Crystal record: Ta2Cu2In (I4/mmm)

Ta2Cu2In was built from Ta2Rh2In (I4/mmm; itself a constructed crystal) by replacing Rh by Cu.

Method
We optimised the atoms and lattice with plane-wave r2SCAN, keeping the symmetry. For comparison we relaxed it with the hybrid HSE06.

Computing times, on virtual CPUs of a shared Intel Xeon server
Method | k-points | One run
r2SCAN | 11×11×11 | 1.7 min on 1 CPU
r2SCAN+SOC | 11×11×11 | 2.5 min on 2 CPUs
HSE06 | 9×9×9 | 69 s on 8 CPUs
One run is the wall time to compute the 5-atom cell from scratch, at fixed geometry with those k-points, plus any analysis of its bands, orbitals and charges, which differs between methods.

A machine-learned potential finds that this structure, once disturbed, distorts and gains at least 38 meV per atom. The plasma energy is the unscreened one, from the bands' slopes on the Fermi surface, which was sampled on a fine grid of its own, and not on the k-mesh. It is not the plasmon's energy, which is shifted by transitions between bands. Among metals that have been measured, Drude fits to optical data mostly come within 10% of such values for simple and noble metals. They are up to about 40% lower for transition metals and their compounds, and lower still for strongly correlated ones. The mean over directions is a root mean square. Spin-orbit coupling can matter with Ta: in tests on metals with 5d elements, it lowered the plasma energy by 5% typically and 17% at most. The product ρλ of resistivity and mean free path follows from the Fermi surface alone, which was sampled on a fine grid of its own, and not on the k-mesh. It assumes one mean free path λ for all electrons, and gives neither ρ nor λ by itself. The smaller it is, the less resistivity a thin film's or wire's surfaces add. As a guide to real films it is rough: among metals that have been measured, fits to resistivity against thickness match it for some, and are larger for most, at times tenfold. The mean over directions is a harmonic one. Spin-orbit coupling can matter with Ta: in tests on W and Pt, it raised ρλ by 10 to 25%. HSE06 tends to make a metal's bands too wide and its moments too large, so a GGA is often nearer to measurement.

Structure
data_Ta2Cu2In
_symmetry_space_group_name_H-M 'I4/mmm'
_symmetry_Int_Tables_number 139
_cell_length_a 3.312
_cell_length_b 3.312
_cell_length_c 15.193
_cell_angle_alpha 90
_cell_angle_beta 90
_cell_angle_gamma 90
loop_
_atom_site_label
_atom_site_fract_x
_atom_site_fract_y
_atom_site_fract_z
Cu1 0 0 0.3914
In1 0 0 0
Ta1 0 0 0.2012

Properties
Property | Method and value
Formation energy (eV/atom) | r2SCAN gives 0.156, HSE06 gives 0.150
Volume per atom (Å³) | r2SCAN gives 16.67, HSE06 gives 16.92
Drude plasma energy (mean over directions), in eV | r2SCAN gives 4.99
Resistivity times mean free path, ρλ (mean over directions), in 10⁻¹⁶ Ω m² | r2SCAN gives 9.04

It has no band gap in r2SCAN, and the states at the Fermi level are mainly Ta d. It has none in HSE06 either.

Stability
At 0 K, the machine-learned potential PET-OMAD-S finds almost no stiffness against one strain. In r2SCAN it is unstable against its elements.